Relaxed surfaces of NiPt2Pd3 (P4/mmm)

Miller indices refer to the conventional cell with roughly a = 2.7 Å, c = 11.5 Å. A slab's termination, or an adsorbate's site, needn't be the most stable one. Unless it was free, the lattice is the bulk crystal's, which may come from another functional.

A (001) slab (1 Ni, 3 Pd and 2 Pt atoms, net moment 2.5 μB), relaxed in r2SCAN with the first 2 atoms held:
6
Lattice="2.7423 0 0 0 2.7423 0 0 0 23.7784" pbc="T T F"
Pt 1.371 1.371 11.159
Ni 0 0 12.887
Pd 1.371 1.371 7.176
Pd 0 0 9.141
Pt 1.371 1.371 14.603
Pd 0 0 16.596

A (103) slab (5 Ni, 15 Pd and 10 Pt atoms, net moment 14.4 μB), relaxed in r2SCAN:
30
Lattice="2.7423 0 0 0 14.1343 0 0 0 23.418" pbc="T T F"
Pt 1.371 0.603 7.228
Pd 0 3.021 7.171
Pd 1.371 5.464 7.213
Pd 0 7.925 7.28
Ni 0 12.527 7.295
Pt 1.371 10.353 7.375
Pd 1.371 3.883 9.445
Pt 1.371 13.16 9.438
Pd 0 1.478 9.472
Pd 0 6.288 9.498
Ni 0 10.923 9.479
Pt 1.371 8.697 9.603
Pt 1.371 11.546 11.596
Pd 1.371 2.279 11.709
Pd 0 4.69 11.709
Ni 0 9.346 11.709
Pd 0 14.002 11.709
Pt 1.371 7.146 11.822
Pt 1.371 9.995 13.815
Pd 0 3.08 13.946
Ni 0 7.769 13.939
Pd 0 12.404 13.92
Pd 1.371 0.674 13.973
Pt 1.371 5.531 13.98
Pt 1.371 8.339 16.043
Ni 0 6.165 16.123
Pd 0 10.767 16.138
Pd 0 1.537 16.247
Pt 1.371 3.955 16.19
Pd 1.371 13.228 16.205

A (102) slab (10 Ni, 30 Pd and 20 Pt atoms, net moment 28.2 μB), relaxed in r2SCAN:
60
Lattice="2.7423 0 0 0 25.4698 0 0 0 26.6547" pbc="T T F"
Pd 1.371 4.441 7.232
Pd 0 2.089 7.536
Pd 0 14.794 7.567
Pt 1.371 12.463 7.981
Pt 1.371 25.244 7.988
Ni 0 10.352 8.439
Ni 0 23.11 8.437
Pt 1.371 8.248 8.866
Pt 1.371 21.004 8.884
Pd 0 5.874 9.142
Pd 0 18.631 9.164
Pd 1.371 16.251 9.447
Pd 1.371 3.419 9.635
Pd 0 13.808 10.024
Pd 0 1.033 10.062
Pt 1.371 11.359 10.435
Pt 1.371 24.099 10.445
Ni 0 9.161 10.851
Ni 0 21.914 10.869
Pt 1.371 6.987 11.34
Pt 1.371 19.74 11.356
Pd 0 17.346 11.626
Pd 0 4.618 11.698
Pd 1.371 15.005 12.043
Pd 1.371 2.244 12.102
Pd 0 12.61 12.48
Pd 0 25.323 12.539
Pt 1.371 10.148 12.835
Pt 1.371 22.892 12.855
Ni 0 8.011 13.327
Ni 0 20.746 13.327
Pt 1.371 5.874 13.82
Pt 1.371 18.599 13.8
Pd 0 16.168 14.116
Pd 0 3.412 14.174
Pd 1.371 1.017 14.612
Pd 1.371 13.777 14.552
Pd 0 11.404 14.957
Pd 0 24.146 15.029
Pt 1.371 9.035 15.315
Pt 1.371 21.751 15.299
Ni 0 6.861 15.804
Ni 0 19.577 15.786
Pt 1.371 4.663 16.22
Pt 1.371 17.393 16.21
Pd 0 2.214 16.631
Pd 0 14.989 16.593
Pd 1.371 12.602 17.02
Pd 1.371 25.24 17.208
Pd 0 10.147 17.513
Pd 0 22.86 17.49
Pt 1.371 7.774 17.788
Pt 1.371 20.487 17.77
Ni 0 5.67 18.215
Ni 0 18.382 18.218
Pt 1.371 3.559 18.674
Pt 1.371 16.248 18.666
Pd 0 1.227 19.088
Pd 0 13.933 19.119
Pd 1.371 11.581 19.423

A (100) slab (8 Ni, 24 Pd and 16 Pt atoms, net moment 22.4 μB), relaxed in r2SCAN:
48
Lattice="2.7423 0 0 0 22.9867 0 0 0 25.2491" pbc="T T F"
Pd 0 3.371 7.401
Ni 0 11.493 7.369
Pd 0 19.615 7.401
Pt 1.371 9.625 8.37
Pt 1.371 13.362 8.37
Pd 1.371 5.503 8.498
Pd 1.371 17.484 8.498
Pt 1.371 1.416 8.729
Pt 1.371 21.571 8.729
Pd 0 7.598 9.625
Pd 0 15.389 9.625
Ni 0 11.493 9.694
Pd 0 3.577 10.024
Pd 0 19.409 10.024
Ni 0 0 10.294
Pt 1.371 9.665 11.043
Pt 1.371 13.322 11.043
Pd 1.371 5.674 11.213
Pd 1.371 17.312 11.213
Pt 1.371 1.741 11.56
Pt 1.371 21.246 11.56
Ni 0 11.493 12.31
Pd 0 7.668 12.469
Pd 0 15.319 12.469
Pd 0 3.826 12.78
Pd 0 19.161 12.78
Ni 0 0 12.939
Pt 1.371 9.753 13.689
Pt 1.371 13.234 13.689
Pd 1.371 5.819 14.036
Pd 1.371 17.168 14.036
Pt 1.371 1.828 14.206
Pt 1.371 21.158 14.206
Ni 0 11.493 14.955
Pd 0 7.916 15.225
Pd 0 15.071 15.225
Ni 0 0 15.555
Pd 0 3.895 15.624
Pd 0 19.091 15.624
Pt 1.371 10.077 16.52
Pt 1.371 12.91 16.52
Pd 1.371 5.99 16.751
Pd 1.371 16.997 16.751
Pt 1.371 1.868 16.88
Pt 1.371 21.118 16.88
Pd 0 8.122 17.848
Pd 0 14.865 17.848
Ni 0 0 17.88

A (203) slab (16 Ni, 48 Pd and 32 Pt atoms, net moment 45.1 μB), relaxed in r2SCAN:
96
Lattice="5.4846 0 0 0 24.4146 0 0 0 24.6612" pbc="T T F"
Pd 0 3.383 7.245
Pd 2.742 3.385 7.245
Ni 2.742 11.589 7.502
Pt 1.372 1.116 7.892
Pt 4.113 1.116 7.892
Pd 1.371 17.493 7.861
Pd 4.114 17.493 7.861
Pt 1.349 9.593 7.976
Pt 4.136 9.593 7.976
Pd 0 7.283 8.444
Pd 0 15.194 8.398
Pd 2.742 15.192 8.382
Pd 2.742 7.283 8.456
Ni 0 23.486 8.547
Ni 2.742 23.484 8.549
Pd 1.374 4.991 8.999
Pd 4.11 4.991 8.999
Pt 1.346 12.955 9.038
Pt 4.139 12.955 9.038
Pt 1.371 21.433 9.176
Pt 4.114 21.433 9.176
Pd 0 19.099 9.623
Pd 2.742 19.099 9.627
Ni 0 10.838 9.746
Pd 0 2.663 9.799
Pd 2.742 2.66 9.805
Ni 2.742 10.8 9.79
Pt 1.372 0.288 10.435
Pt 4.113 0.288 10.435
Pd 1.373 16.697 10.352
Pd 4.112 16.697 10.352
Pt 1.367 8.666 10.514
Pt 4.117 8.666 10.514
Pd 0 6.301 11.042
Pd 0 14.362 11.02
Pd 2.742 14.357 11.015
Pd 2.742 6.304 11.052
Ni 0 22.562 11.057
Ni 2.742 22.561 11.058
Pt 1.37 11.992 11.624
Pt 4.114 11.992 11.624
Pd 1.369 4.027 11.721
Pd 4.116 4.027 11.721
Pt 1.371 20.435 11.73
Pt 4.113 20.435 11.73
Ni 0 9.899 12.331
Ni 2.742 9.896 12.33
Pd 0 18.076 12.273
Pd 2.742 18.077 12.277
Pd 0 1.718 12.385
Pd 2.742 1.718 12.388
Pd 1.373 15.767 12.94
Pd 4.111 15.767 12.94
Pt 1.371 23.774 12.931
Pt 4.113 23.774 12.931
Pt 1.372 7.802 13.038
Pt 4.112 7.802 13.038
Pd 0 5.437 13.647
Pd 2.742 5.432 13.641
Pd 0 13.49 13.609
Pd 2.742 13.493 13.619
Ni 0 21.648 13.603
Ni 2.742 21.647 13.604
Pt 1.375 11.128 14.147
Pt 4.109 11.128 14.147
Pt 1.371 19.507 14.226
Pt 4.114 19.507 14.226
Pd 1.369 3.098 14.309
Pd 4.115 3.098 14.309
Ni 0 8.994 14.871
Ni 2.742 8.956 14.916
Pd 0 17.134 14.856
Pd 2.742 17.132 14.862
Pd 0 0.696 15.034
Pd 2.742 0.695 15.038
Pt 1.372 22.776 15.485
Pt 4.113 22.776 15.485
Pt 1.397 6.84 15.623
Pt 4.088 6.84 15.623
Pd 1.368 14.804 15.662
Pd 4.117 14.804 15.662
Ni 0 20.725 16.112
Ni 2.742 20.723 16.114
Pd 0 12.512 16.206
Pd 2.742 12.511 16.217
Pd 0 4.603 16.279
Pd 2.742 4.6 16.263
Pt 1.393 10.201 16.685
Pt 4.091 10.201 16.685
Pd 1.372 2.302 16.8
Pd 4.113 2.302 16.8
Pt 1.37 18.678 16.769
Pt 4.114 18.678 16.769
Ni 0 8.205 17.16
Pd 0 16.41 17.416
Pd 2.742 16.411 17.416
